Relaxed point defects in HfSSe2 (P21/m)

Each is one defect in a periodic cell, named by the atoms that it adds and removes. Nearby atoms may have rearranged, and its site needn't be the most stable one. Unless it was free, the lattice is the bulk crystal's, which may come from another functional.

One Hf vacancy (Hf11S12Se24, charge -2), loosely relaxed in r2SCAN+rVV10:
47
Lattice="4.0031 0 9.2505 10.5045 0 0.0036 0 11.0134 0" pbc="T T T"
Se 2.103 0.945 1.634
Se 4.501 0.893 1.56
Se 7.363 0.94 1.622
Se 9.757 0.892 1.572
Se 2.115 4.614 1.601
Se 4.508 4.559 1.621
Se 9.767 4.565 1.616
Se 4.492 8.23 1.58
Se 9.75 8.225 1.578
Se 2.099 8.304 1.637
Se 7.377 4.632 1.665
Se 7.362 8.285 1.698
Hf 3.308 6.427 3.245
Hf 3.291 2.727 3.305
Hf 8.605 2.729 3.304
Hf 8.592 6.431 3.271
Hf 3.297 10.128 3.301
Hf 8.609 10.13 3.31
S 11.189 2.734 4.162
S 5.94 2.797 4.152
S 5.936 6.426 4.186
S 11.195 6.428 4.171
S 5.938 10.052 4.152
S 11.197 10.117 4.163
S 3.321 4.602 5.048
S 3.327 8.252 5.048
S 3.415 0.922 5.058
S 8.473 0.92 5.057
S 8.555 4.6 5.061
S 8.561 8.257 5.068
Hf 11.171 4.472 5.826
Hf 11.189 8.383 5.829
Hf 5.94 0.918 5.896
Hf 5.933 4.578 5.969
Hf 5.931 8.274 5.969
Se 4.78 2.745 7.643
Se 7.163 2.75 7.58
Se 7.139 6.433 7.611
Se 12.354 6.424 7.642
Se 4.751 10.098 7.627
Se 7.133 10.114 7.601
Se 12.358 3.02 7.698
Se 4.754 6.42 7.655
Se 10.042 6.418 7.729
Se 12.358 9.811 7.723
Se 10.053 3.076 7.811
Se 10.051 9.792 7.784

One Hf vacancy (Hf11S12Se24, charge -4), loosely relaxed in r2SCAN+rVV10:
47
Lattice="4.0031 0 9.2505 10.5045 0 0.0036 0 11.0134 0" pbc="T T T"
Se 2.101 0.947 1.633
Se 4.494 0.89 1.553
Se 7.364 0.946 1.632
Se 9.754 0.883 1.568
Se 2.127 4.635 1.592
Se 4.517 4.57 1.644
Se 7.383 4.648 1.642
Se 9.768 4.566 1.607
Se 4.494 8.221 1.574
Se 9.746 8.196 1.577
Se 2.103 8.286 1.646
Se 7.364 8.29 1.7
Hf 3.281 2.731 3.299
Hf 8.621 2.739 3.301
Hf 3.301 6.422 3.284
Hf 8.604 6.428 3.302
Hf 3.282 10.116 3.298
Hf 8.621 10.124 3.31
S 11.18 2.793 4.127
S 11.215 10.06 4.13
S 5.939 2.793 4.171
S 5.941 6.424 4.224
S 11.196 6.422 4.232
S 5.942 10.062 4.173
S 3.439 0.924 5.013
S 8.454 0.924 5.02
S 3.317 4.588 5.053
S 8.56 4.584 5.076
S 3.328 8.263 5.065
S 8.567 8.271 5.068
Hf 5.944 0.923 5.972
Hf 11.154 4.448 5.97
Hf 5.921 4.548 6.02
Hf 5.949 8.302 6.015
Hf 11.225 8.398 5.965
Se 12.277 2.46 7.399
Se 10.129 10.398 7.414
Se 7.218 2.7 7.575
Se 12.375 6.234 7.594
Se 7.151 6.372 7.631
Se 10.026 6.615 7.622
Se 7.22 10.025 7.648
Se 4.656 10.173 7.567
Se 4.643 2.829 7.653
Se 4.738 6.487 7.655
Se 10.022 3.06 7.925
Se 12.391 9.772 7.899

One Hf vacancy (Hf11S12Se24, charge -1, atomic moments summing to 0.6 μB), loosely relaxed in r2SCAN+rVV10:
47
Lattice="4.0031 0 9.2505 10.5045 0 0.0036 0 11.0134 0" pbc="T T T"
Se 9.731 8.215 1.523
Se 4.513 0.882 1.571
Se 9.766 0.875 1.587
Se 2.114 0.961 1.63
Se 7.37 0.951 1.629
Se 4.496 4.534 1.592
Se 9.748 4.523 1.571
Se 2.108 4.618 1.62
Se 4.485 8.226 1.559
Se 2.094 8.323 1.648
Se 7.365 4.629 1.689
Se 7.35 8.307 1.726
Hf 3.318 6.429 3.231
Hf 8.594 6.428 3.25
Hf 3.302 2.721 3.308
Hf 8.612 2.718 3.317
Hf 3.306 10.134 3.297
Hf 8.618 10.132 3.31
S 11.188 6.43 4.132
S 11.198 10.127 4.147
S 11.194 2.747 4.157
S 5.941 2.797 4.165
S 5.936 6.426 4.187
S 5.941 10.056 4.161
S 3.321 4.605 5.046
S 3.328 8.252 5.04
S 3.409 0.919 5.07
S 8.487 0.915 5.081
S 8.571 4.608 5.065
S 8.578 8.246 5.064
Hf 11.167 4.501 5.793
Hf 11.178 8.377 5.776
Hf 5.94 0.919 5.908
Hf 5.929 4.582 5.98
Hf 5.93 8.271 5.977
Se 12.371 6.437 7.523
Se 7.154 2.748 7.583
Se 12.291 2.881 7.618
Se 7.174 6.436 7.569
Se 12.282 9.939 7.637
Se 7.136 10.126 7.59
Se 4.779 2.75 7.661
Se 4.788 6.416 7.71
Se 4.762 10.076 7.66
Se 10.055 3.221 7.919
Se 10.082 6.443 7.874
Se 10.043 9.63 7.892

One Hf vacancy (Hf11S12Se24, charge -3, atomic moments summing to 0.7 μB), relaxed in r2SCAN+rVV10:
47
Lattice="4.0031 0 9.2505 10.5045 0 0.0036 0 11.0134 0" pbc="T T T"
Se 4.494 0.877 1.567
Se 9.761 0.871 1.576
Se 2.098 0.959 1.639
Se 7.369 0.956 1.637
Se 4.511 4.549 1.636
Se 9.77 4.543 1.608
Se 2.121 4.651 1.591
Se 7.385 4.654 1.637
Se 4.486 8.212 1.566
Se 9.747 8.189 1.561
Se 2.095 8.311 1.655
Se 7.364 8.309 1.699
Hf 3.277 2.735 3.303
Hf 8.621 2.736 3.304
Hf 3.302 6.426 3.269
Hf 8.602 6.428 3.283
Hf 3.284 10.12 3.304
Hf 8.625 10.125 3.313
S 5.942 2.798 4.16
S 11.182 2.78 4.152
S 5.94 6.424 4.194
S 11.196 6.423 4.22
S 5.938 10.055 4.163
S 11.208 10.072 4.162
S 3.427 0.93 5.032
S 8.466 0.916 5.04
S 3.322 4.593 5.055
S 8.557 4.59 5.07
S 3.33 8.26 5.062
S 8.564 8.264 5.069
Hf 5.942 0.925 5.919
Hf 11.162 4.463 5.942
Hf 11.21 8.38 5.941
Hf 5.934 4.573 5.987
Hf 5.935 8.275 5.98
Se 12.322 2.627 7.511
Se 7.193 2.7 7.562
Se 12.377 6.324 7.595
Se 7.146 6.381 7.622
Se 10.021 6.531 7.644
Se 7.133 10.041 7.641
Se 4.705 10.162 7.58
Se 10.078 10.197 7.574
Se 4.744 2.82 7.664
Se 4.745 6.476 7.653
Se 12.385 9.875 7.82
Se 10.028 2.986 7.88

One Se vacancy (Hf12S12Se23, charge -2), loosely relaxed in r2SCAN+rVV10:
47
Lattice="4.0031 0 9.2505 10.5045 0 0.0036 0 11.0134 0" pbc="T T T"
Se 1.59 2.737 1.353
Se 9.781 1.026 1.595
Se 9.749 4.517 1.586
Se 7.431 8.231 1.6
Se 4.601 8.272 1.641
Se 9.824 8.284 1.587
Se 4.184 0.783 1.697
Se 7.278 0.827 1.657
Se 4.175 4.695 1.675
Se 7.259 4.665 1.656
Se 2.218 8.239 1.651
Hf 3.221 2.748 3.208
Hf 8.497 2.759 3.182
Hf 8.611 6.381 3.231
Hf 8.61 10.136 3.225
Hf 3.432 6.433 3.343
Hf 3.43 10.073 3.347
S 5.962 2.75 4.146
S 11.266 6.377 4.146
S 5.989 6.453 4.223
S 5.987 10.062 4.215
S 11.269 10.136 4.15
S 11.163 2.755 4.273
S 8.592 0.926 5.048
S 8.633 8.261 5.035
S 3.313 0.922 5.087
S 3.314 4.577 5.086
S 8.593 4.584 5.056
S 3.392 8.259 5.152
Hf 5.975 0.933 5.946
Hf 5.979 4.567 5.949
Hf 11.243 8.258 5.94
Hf 11.206 0.938 6
Hf 11.206 4.572 6.002
Hf 5.99 8.262 6.035
Se 4.731 2.756 7.487
Se 7.123 2.745 7.638
Se 7.201 6.403 7.625
Se 12.436 6.427 7.616
Se 7.19 10.101 7.644
Se 10.036 10.092 7.636
Se 12.425 10.068 7.629
Se 12.37 2.746 7.701
Se 9.977 2.766 7.675
Se 4.813 6.399 7.702
Se 10.048 6.455 7.656
Se 4.798 10.142 7.69

One S vacancy (Hf12S11Se24, charge +2), relaxed in r2SCAN+rVV10:
47
Lattice="4.0031 0 9.2505 10.5045 0 0.0036 0 11.0134 0" pbc="T T T"
Se 4.503 4.617 1.528
Se 4.512 8.213 1.543
Se 4.506 0.906 1.622
Se 9.756 0.901 1.569
Se 2.089 4.639 1.596
Se 9.745 4.571 1.559
Se 2.098 8.227 1.58
Se 7.359 8.274 1.633
Se 9.753 8.261 1.576
Se 2.1 0.931 1.732
Se 7.356 0.929 1.657
Se 7.351 4.589 1.654
Hf 3.33 2.887 3.148
Hf 3.319 9.964 3.145
Hf 8.59 2.755 3.239
Hf 8.577 10.093 3.239
Hf 3.32 6.425 3.279
Hf 8.577 6.427 3.263
S 5.837 2.69 4.222
S 11.275 2.702 4.221
S 5.928 6.423 4.182
S 11.199 6.424 4.178
S 11.278 10.148 4.225
S 5.842 10.156 4.219
S 8.567 4.568 5.047
S 8.566 8.282 5.05
S 8.563 0.918 5.083
S 3.314 4.567 5.056
S 3.312 8.284 5.054
Hf 5.93 4.594 5.985
Hf 11.182 4.598 5.989
Hf 11.182 8.244 5.991
Hf 5.93 8.256 5.983
Hf 6.15 0.914 6.057
Hf 10.967 0.919 6.054
Se 4.745 2.705 7.615
Se 12.392 2.701 7.58
Se 7.152 6.422 7.594
Se 12.396 6.419 7.625
Se 4.757 10.148 7.63
Se 12.403 10.142 7.562
Se 7.157 2.798 7.681
Se 9.982 2.807 7.714
Se 4.749 6.43 7.656
Se 9.994 6.426 7.658
Se 7.172 10.037 7.673
Se 9.996 10.054 7.722

One S vacancy (Hf12S11Se24, charge -2), relaxed in r2SCAN+rVV10:
47
Lattice="4.0031 0 9.2505 10.5045 0 0.0036 0 11.0134 0" pbc="T T T"
Se 7.332 0.892 1.614
Se 9.777 0.939 1.55
Se 4.523 0.955 1.614
Se 4.583 4.619 1.63
Se 7.288 4.57 1.643
Se 9.814 4.604 1.608
Se 4.587 8.32 1.642
Se 9.854 8.272 1.614
Se 2.073 0.888 1.691
Se 2.045 4.533 1.656
Se 2.023 8.231 1.666
Se 7.303 8.248 1.652
Hf 3.292 2.796 3.216
Hf 8.566 2.762 3.214
Hf 3.317 6.43 3.244
Hf 8.57 6.43 3.22
Hf 3.344 10.049 3.203
Hf 8.578 10.077 3.207
S 5.873 2.705 4.217
S 11.223 2.711 4.209
S 5.931 6.424 4.223
S 11.198 6.418 4.221
S 5.899 10.144 4.222
S 11.252 10.135 4.219
S 8.568 0.918 5.022
S 8.557 4.583 5.031
S 8.572 8.269 5.037
S 3.308 4.584 5.054
S 3.322 8.269 5.055
Hf 11.045 0.932 6.036
Hf 5.928 4.552 6.008
Hf 11.174 4.56 6.01
Hf 5.947 8.286 6.011
Hf 11.194 8.291 6.006
Hf 6.09 0.907 6.05
Se 4.658 2.66 7.542
Se 12.45 2.702 7.523
Se 12.466 10.192 7.516
Se 7.221 2.796 7.649
Se 7.152 6.432 7.628
Se 12.395 6.435 7.641
Se 4.694 10.132 7.572
Se 9.883 2.775 7.652
Se 4.74 6.41 7.664
Se 9.983 6.415 7.651
Se 7.242 10.076 7.655
Se 9.923 10.056 7.663

One S vacancy (Hf12S11Se24, charge +1, atomic moments summing to 0.5 μB), loosely relaxed in r2SCAN+rVV10:
47
Lattice="4.0031 0 9.2505 10.5045 0 0.0036 0 11.0134 0" pbc="T T T"
Se 4.502 0.915 1.581
Se 7.349 0.925 1.645
Se 9.756 0.911 1.555
Se 2.092 4.581 1.648
Se 4.503 4.58 1.582
Se 7.349 4.589 1.643
Se 9.754 4.581 1.558
Se 2.103 8.27 1.632
Se 4.515 8.266 1.59
Se 7.359 8.264 1.626
Se 9.765 8.26 1.577
Se 2.093 0.919 1.7
Hf 3.33 2.784 3.23
Hf 8.584 2.758 3.237
Hf 3.329 10.064 3.227
Hf 8.577 10.094 3.237
Hf 3.321 6.427 3.28
Hf 8.578 6.425 3.26
S 5.884 2.716 4.207
S 11.237 2.716 4.207
S 5.934 6.425 4.178
S 11.196 6.423 4.183
S 5.889 10.129 4.202
S 11.241 10.133 4.212
S 8.559 0.919 5.069
S 3.316 4.568 5.063
S 8.568 4.575 5.052
S 3.314 8.283 5.064
S 8.569 8.275 5.051
Hf 6.075 0.915 6.003
Hf 11.024 0.918 6.008
Hf 5.935 4.599 5.983
Hf 11.18 4.589 5.987
Hf 11.179 8.25 5.988
Hf 5.935 8.254 5.984
Se 4.743 2.71 7.598
Se 12.396 2.701 7.565
Se 7.153 6.422 7.615
Se 12.395 6.416 7.626
Se 4.743 10.144 7.602
Se 12.397 10.142 7.559
Se 7.155 2.786 7.654
Se 9.986 2.79 7.704
Se 4.753 6.431 7.674
Se 9.995 6.424 7.664
Se 7.157 10.056 7.66
Se 9.987 10.066 7.7

One S vacancy (Hf12S11Se24, charge -1, atomic moments summing to 0.6 μB), relaxed in r2SCAN+rVV10:
47
Lattice="4.0031 0 9.2505 10.5045 0 0.0036 0 11.0134 0" pbc="T T T"
Se 4.523 0.946 1.603
Se 7.337 0.898 1.622
Se 9.777 0.933 1.558
Se 2.07 4.549 1.638
Se 4.551 4.606 1.614
Se 7.321 4.57 1.631
Se 9.796 4.604 1.593
Se 7.322 8.249 1.64
Se 4.56 8.297 1.62
Se 9.819 8.276 1.597
Se 2.079 0.901 1.689
Se 2.056 8.243 1.656
Hf 3.311 2.784 3.225
Hf 8.57 2.754 3.222
Hf 8.571 6.429 3.239
Hf 3.335 10.067 3.215
Hf 8.578 10.088 3.218
Hf 3.317 6.424 3.259
S 5.884 2.706 4.212
S 11.231 2.714 4.208
S 5.933 6.423 4.211
S 11.195 6.419 4.21
S 5.895 10.14 4.212
S 11.244 10.137 4.218
S 8.565 0.918 5.041
S 8.56 4.578 5.036
S 8.571 8.274 5.042
S 3.311 4.576 5.058
S 3.319 8.276 5.054
Hf 6.078 0.91 6.035
Hf 11.043 0.929 6.032
Hf 5.933 4.563 6.002
Hf 11.174 4.567 6.006
Hf 5.945 8.278 6.003
Hf 11.187 8.278 6.002
Se 4.686 2.659 7.547
Se 12.424 2.702 7.54
Se 12.434 10.188 7.533
Se 7.153 6.437 7.619
Se 12.394 6.436 7.635
Se 4.712 10.142 7.567
Se 7.198 2.805 7.66
Se 9.907 2.779 7.673
Se 4.748 6.408 7.669
Se 9.988 6.409 7.659
Se 9.94 10.044 7.679
Se 7.211 10.071 7.668

One interstitial Hf atom (Hf13S12Se24, charge +2), loosely relaxed in r2SCAN+rVV10:
49
Lattice="4.0031 0 9.2505 10.5045 0 0.0036 0 11.0134 0" pbc="T T T"
Hf 0.693 10.098 1.298
Se 2.201 1.112 1.501
Se 9.724 1.131 1.465
Se 2.17 8.05 1.499
Se 9.698 8.065 1.467
Se 4.532 4.61 1.579
Se 7.356 4.57 1.61
Se 9.756 4.602 1.612
Se 4.575 8.294 1.64
Se 4.612 0.91 1.654
Se 7.32 0.877 1.662
Se 2.134 4.58 1.656
Se 7.288 8.271 1.673
Hf 3.38 2.796 3.29
Hf 8.547 2.79 3.289
Hf 3.368 6.39 3.297
Hf 8.538 6.384 3.285
Hf 3.395 10.106 3.26
Hf 8.508 10.087 3.262
S 11.194 10.096 4.038
S 5.96 2.768 4.196
S 11.2 2.761 4.163
S 5.949 6.404 4.196
S 11.193 6.418 4.164
S 5.914 10.092 4.255
S 8.579 0.91 5.037
S 3.303 8.27 5.047
S 8.573 8.263 5.044
S 3.307 0.919 5.051
S 3.335 4.588 5.09
S 8.561 4.594 5.089
Hf 5.931 0.97 5.981
Hf 11.179 0.955 5.962
Hf 5.948 4.587 6.017
Hf 11.185 4.587 5.98
Hf 5.926 8.203 5.979
Hf 11.17 8.222 5.962
Se 12.384 10.086 7.521
Se 7.16 2.749 7.633
Se 12.4 2.749 7.607
Se 7.156 6.426 7.628
Se 12.399 6.423 7.597
Se 7.126 10.09 7.577
Se 9.99 10.113 7.644
Se 4.753 2.761 7.671
Se 10.004 2.761 7.658
Se 4.749 6.416 7.672
Se 10.003 6.43 7.665
Se 4.691 10.099 7.766

One interstitial Hf atom (Hf13S12Se24, charge +4), loosely relaxed in r2SCAN+rVV10:
49
Lattice="4.0031 0 9.2505 10.5045 0 0.0036 0 11.0134 0" pbc="T T T"
Hf 3.286 10.102 0.273
Se 9.732 8.116 1.416
Se 9.744 4.487 1.513
Se 4.546 8.156 1.55
Se 9.791 0.75 1.592
Se 7.372 1.042 1.554
Se 4.466 4.53 1.607
Se 7.351 4.666 1.564
Se 4.598 0.846 1.718
Se 2.036 1.001 1.651
Se 2.068 4.655 1.654
Se 7.331 8.377 1.684
Se 1.983 8.361 1.751
Hf 8.579 2.806 3.219
Hf 8.588 6.388 3.193
Hf 8.578 10.106 3.277
Hf 3.275 2.876 3.373
Hf 3.278 6.317 3.367
Hf 3.28 10.113 3.542
S 5.9 2.826 4.137
S 5.901 6.346 4.122
S 11.177 2.767 4.187
S 11.186 6.412 4.175
S 5.867 10.087 4.202
S 11.147 10.096 4.254
S 8.54 0.977 5.001
S 8.536 4.596 5.045
S 8.575 8.2 4.991
S 3.272 0.985 5.138
S 3.276 8.205 5.128
S 3.284 4.598 5.158
Hf 5.879 1.057 5.886
Hf 5.861 8.092 5.864
Hf 11.116 0.97 6.023
Hf 5.933 4.585 6.02
Hf 11.118 4.596 6.013
Hf 11.122 8.202 6.014
Se 7.295 10.047 7.003
Se 4.706 2.789 7.647
Se 4.699 6.417 7.647
Se 7.106 6.46 7.636
Se 12.341 10.08 7.616
Se 7.112 2.68 7.651
Se 9.937 2.795 7.67
Se 12.335 2.754 7.657
Se 9.938 6.426 7.68
Se 12.337 6.413 7.658
Se 9.944 10.118 7.748
Se 4.986 10.12 7.822

One interstitial Hf atom (Hf13S12Se24, charge -2), loosely relaxed in r2SCAN+rVV10:
49
Lattice="4.0031 0 9.2505 10.5045 0 0.0036 0 11.0134 0" pbc="T T T"
Hf 2.824 10.081 0.336
Se 4.533 0.829 1.598
Se 7.226 0.917 1.64
Se 9.706 0.951 1.569
Se 2.077 4.543 1.605
Se 4.502 4.634 1.588
Se 7.319 4.563 1.584
Se 9.752 4.623 1.577
Se 7.243 8.229 1.643
Se 9.731 8.239 1.588
Se 4.527 8.431 1.596
Se 1.769 0.883 1.821
Se 1.767 8.221 1.807
Hf 3.295 2.712 3.228
Hf 8.535 2.728 3.196
Hf 3.289 6.471 3.236
Hf 8.532 6.456 3.203
Hf 8.515 10.093 3.16
Hf 3.288 10.099 3.381
S 5.91 2.722 4.194
S 11.186 2.761 4.204
S 11.187 6.415 4.216
S 5.907 6.456 4.197
S 5.911 10.09 4.224
S 11.176 10.092 4.237
S 8.582 0.942 4.99
S 3.309 4.591 5.016
S 8.535 4.589 5.023
S 8.58 8.241 5.003
S 3.32 0.966 5.103
S 3.328 8.217 5.107
Hf 5.916 4.588 5.948
Hf 5.937 0.889 6.019
Hf 11.225 0.894 6.016
Hf 11.179 4.584 5.98
Hf 5.949 8.287 6.03
Hf 11.223 8.282 6.028
Se 7.595 10.122 7.17
Se 7.147 2.776 7.619
Se 12.399 2.793 7.647
Se 12.406 6.424 7.647
Se 7.154 6.451 7.634
Se 10.1 10.101 7.648
Se 12.503 10.109 7.602
Se 4.735 2.74 7.658
Se 9.987 2.725 7.655
Se 4.742 6.387 7.661
Se 9.992 6.404 7.659
Se 4.761 10.053 7.802

One interstitial Hf atom (Hf13S12Se24, charge -4, atomic moments summing to 1.4 μB), loosely relaxed in r2SCAN+rVV10:
49
Lattice="4.0031 0 9.2505 10.5045 0 0.0036 0 11.0134 0" pbc="T T T"
Hf 2.859 10.085 0.366
Se 4.566 0.837 1.607
Se 7.252 0.901 1.647
Se 9.732 0.942 1.596
Se 2.114 4.55 1.615
Se 4.534 4.63 1.61
Se 7.348 4.56 1.579
Se 9.786 4.62 1.59
Se 9.762 8.247 1.614
Se 4.554 8.417 1.598
Se 7.273 8.228 1.663
Se 1.793 0.906 1.834
Se 1.786 8.206 1.809
Hf 3.319 2.676 3.229
Hf 8.554 2.72 3.206
Hf 3.322 6.504 3.238
Hf 8.564 6.456 3.214
Hf 8.536 10.091 3.181
Hf 3.294 10.099 3.357
S 5.939 2.713 4.211
S 11.206 2.76 4.222
S 11.21 6.411 4.229
S 5.938 6.454 4.222
S 5.933 10.089 4.263
S 11.192 10.092 4.262
S 8.604 0.944 4.999
S 3.336 4.591 4.99
S 8.559 4.586 5.012
S 8.606 8.236 5.012
S 3.348 0.955 5.119
S 3.345 8.229 5.121
Hf 11.25 0.914 6.049
Hf 5.938 4.577 5.993
Hf 11.209 4.582 6.024
Hf 5.963 0.906 6.071
Hf 5.965 8.272 6.074
Hf 11.248 8.263 6.055
Se 7.625 10.118 7.187
Se 9.961 2.73 7.634
Se 7.223 2.778 7.611
Se 12.478 2.795 7.621
Se 4.709 6.377 7.642
Se 7.218 6.433 7.621
Se 9.96 6.4 7.638
Se 12.471 6.416 7.637
Se 12.527 10.109 7.611
Se 4.705 2.751 7.652
Se 10.125 10.1 7.654
Se 4.793 10.046 7.857

One interstitial Hf atom (Hf13S12Se24, charge +3, atomic moments summing to 0.7 μB), relaxed in r2SCAN+rVV10:
49
Lattice="4.0031 0 9.2505 10.5045 0 0.0036 0 11.0134 0" pbc="T T T"
Hf 0.705 10.095 1.229
Se 9.702 1.135 1.435
Se 9.679 8.051 1.441
Se 2.208 1.133 1.485
Se 2.184 8.034 1.483
Se 4.585 0.906 1.635
Se 4.535 4.608 1.584
Se 7.36 4.573 1.612
Se 9.759 4.6 1.612
Se 4.556 8.304 1.627
Se 7.339 0.871 1.669
Se 2.137 4.581 1.655
Se 7.311 8.275 1.671
Hf 3.381 2.817 3.308
Hf 8.553 2.808 3.304
Hf 3.369 6.373 3.312
Hf 8.543 6.363 3.303
Hf 3.395 10.104 3.302
Hf 8.51 10.088 3.32
S 11.194 10.095 4.013
S 5.96 2.775 4.189
S 11.201 2.761 4.164
S 5.952 6.399 4.188
S 11.193 6.418 4.165
S 5.919 10.094 4.241
S 8.577 0.92 5.047
S 3.312 0.924 5.054
S 3.335 4.59 5.107
S 8.562 4.59 5.106
S 3.308 8.264 5.052
S 8.572 8.252 5.055
Hf 5.932 0.986 5.978
Hf 11.176 0.954 5.966
Hf 5.947 4.587 6.022
Hf 11.183 4.587 5.991
Hf 5.93 8.188 5.976
Hf 11.168 8.222 5.966
Se 12.381 10.086 7.519
Se 12.4 2.744 7.607
Se 7.159 2.75 7.633
Se 7.156 6.421 7.632
Se 12.399 6.427 7.599
Se 7.122 10.089 7.57
Se 9.987 10.111 7.649
Se 4.751 2.765 7.672
Se 10.004 2.756 7.663
Se 4.748 6.42 7.671
Se 10.003 6.437 7.667
Se 4.678 10.102 7.742

One interstitial Hf atom (Hf13S12Se24, charge +1, atomic moments summing to 0.7 μB), loosely relaxed in r2SCAN+rVV10:
49
Lattice="4.0031 0 9.2505 10.5045 0 0.0036 0 11.0134 0" pbc="T T T"
Hf 0.699 10.098 1.298
Se 9.734 1.107 1.498
Se 9.695 8.1 1.505
Se 2.199 1.081 1.555
Se 4.541 4.617 1.581
Se 7.355 4.564 1.602
Se 9.758 4.606 1.612
Se 2.158 8.074 1.552
Se 4.647 8.273 1.647
Se 4.688 0.92 1.683
Se 7.243 0.901 1.659
Se 2.139 4.576 1.651
Se 7.204 8.257 1.697
Hf 3.432 10.097 3.21
Hf 8.474 10.096 3.198
Hf 3.391 2.776 3.277
Hf 8.542 2.77 3.272
Hf 3.376 6.407 3.286
Hf 8.53 6.407 3.266
S 11.195 10.097 4.046
S 5.964 2.777 4.206
S 11.199 2.76 4.163
S 5.948 6.396 4.206
S 11.192 6.418 4.169
S 5.916 10.092 4.26
S 3.315 0.911 5.046
S 8.574 0.9 5.031
S 3.313 8.276 5.047
S 8.569 8.275 5.032
S 3.335 4.586 5.08
S 8.56 4.595 5.074
Hf 11.179 0.947 5.949
Hf 5.933 0.97 5.975
Hf 5.947 4.589 6.024
Hf 11.184 4.584 5.973
Hf 5.925 8.204 5.974
Hf 11.169 8.233 5.951
Se 12.387 10.097 7.52
Se 9.999 2.748 7.646
Se 12.395 2.749 7.61
Se 7.156 2.752 7.643
Se 7.153 6.438 7.639
Se 9.997 6.424 7.648
Se 12.394 6.436 7.597
Se 7.13 10.096 7.571
Se 4.748 2.75 7.671
Se 4.744 6.412 7.676
Se 9.994 10.102 7.652
Se 4.697 10.09 7.765

One interstitial Hf atom (Hf13S12Se24, charge -1, atomic moments summing to 0.8 μB), loosely relaxed in r2SCAN+rVV10:
49
Lattice="4.0031 0 9.2505 10.5045 0 0.0036 0 11.0134 0" pbc="T T T"
Hf 2.822 10.074 0.299
Se 4.517 0.829 1.591
Se 7.224 0.893 1.637
Se 9.714 0.947 1.556
Se 2.084 4.544 1.62
Se 4.495 4.634 1.595
Se 7.322 4.56 1.578
Se 9.741 4.624 1.569
Se 7.243 8.239 1.631
Se 9.726 8.263 1.574
Se 4.524 8.408 1.61
Se 1.793 0.91 1.785
Se 1.796 8.202 1.768
Hf 8.533 2.737 3.2
Hf 8.529 6.443 3.21
Hf 8.511 10.096 3.187
Hf 3.301 2.739 3.26
Hf 3.29 6.444 3.269
Hf 3.275 10.098 3.387
S 5.909 2.728 4.189
S 11.19 2.76 4.201
S 11.188 6.415 4.209
S 5.905 6.45 4.195
S 5.905 10.092 4.226
S 11.174 10.093 4.228
S 8.579 0.952 4.992
S 3.309 4.59 5.044
S 8.537 4.588 5.027
S 8.579 8.232 5.002
S 3.319 0.965 5.104
S 3.324 8.219 5.107
Hf 5.937 0.896 6.019
Hf 11.22 0.896 6.017
Hf 5.923 4.587 5.958
Hf 11.175 4.584 5.985
Hf 5.95 8.284 6.03
Hf 11.221 8.282 6.027
Se 7.601 10.12 7.152
Se 7.144 2.77 7.626
Se 12.392 2.786 7.648
Se 12.401 6.428 7.645
Se 7.153 6.45 7.639
Se 12.501 10.11 7.599
Se 4.739 2.745 7.663
Se 9.988 2.725 7.657
Se 4.748 6.392 7.664
Se 9.995 6.409 7.66
Se 10.104 10.1 7.655
Se 4.759 10.063 7.804

One interstitial Hf atom (Hf13S12Se24, charge -3, atomic moments summing to 0.7 μB), loosely relaxed in r2SCAN+rVV10:
49
Lattice="4.0031 0 9.2505 10.5045 0 0.0036 0 11.0134 0" pbc="T T T"
Hf 2.853 10.081 0.35
Se 4.56 0.85 1.597
Se 9.731 0.945 1.587
Se 2.113 4.546 1.613
Se 4.533 4.634 1.606
Se 7.349 4.559 1.579
Se 9.783 4.617 1.581
Se 9.763 8.243 1.607
Se 4.55 8.433 1.594
Se 7.252 0.905 1.656
Se 7.272 8.22 1.669
Se 1.8 0.897 1.827
Se 1.789 8.206 1.809
Hf 3.321 2.7 3.242
Hf 8.558 2.73 3.208
Hf 8.566 6.447 3.214
Hf 3.321 6.485 3.244
Hf 8.542 10.087 3.181
Hf 3.303 10.099 3.372
S 5.94 2.721 4.209
S 11.207 2.761 4.22
S 11.21 6.406 4.225
S 5.933 6.453 4.213
S 5.929 10.094 4.253
S 11.199 10.088 4.259
S 8.608 0.942 5.001
S 3.334 4.593 5.006
S 8.559 4.587 5.029
S 8.606 8.232 5.011
S 3.347 0.962 5.117
S 3.346 8.223 5.117
Hf 11.245 0.905 6.042
Hf 5.942 4.585 5.985
Hf 11.204 4.583 6.017
Hf 5.963 0.904 6.059
Hf 5.965 8.274 6.058
Hf 11.243 8.261 6.05
Se 7.622 10.115 7.178
Se 7.213 2.779 7.618
Se 12.46 2.796 7.638
Se 7.209 6.443 7.628
Se 12.459 6.418 7.64
Se 12.525 10.104 7.613
Se 4.725 2.749 7.656
Se 9.976 2.724 7.659
Se 4.725 6.378 7.659
Se 9.972 6.395 7.658
Se 10.125 10.093 7.657
Se 4.787 10.05 7.834
